Relaxed structures: NiIn with Cu on 2 of 12 Ni sites

The cell and atoms relaxed within their starting symmetry. The learned potential PET-MAD chose the sites of any additives.

The crystal (CuIn6Ni5), relaxed in r2SCAN:
{"group": "C2/m", "cell": {"a": 10.419, "b": 8.717, "c": 5.211, "beta": 119.24}, "sites": [["Cu", "2a", 0, 0, 0], ["In", "4i", 0.2469, 0.5, 0.4904], ["In", "8j", 0.0855, 0.2527, 0.8293], ["Ni", "2b", 0, 0.5, 0], ["Ni", "2c", 0, 0, 0.5], ["Ni", "2d", 0, 0.5, 0.5], ["Ni", "4i", 0.248, 0, 0.0032]]}
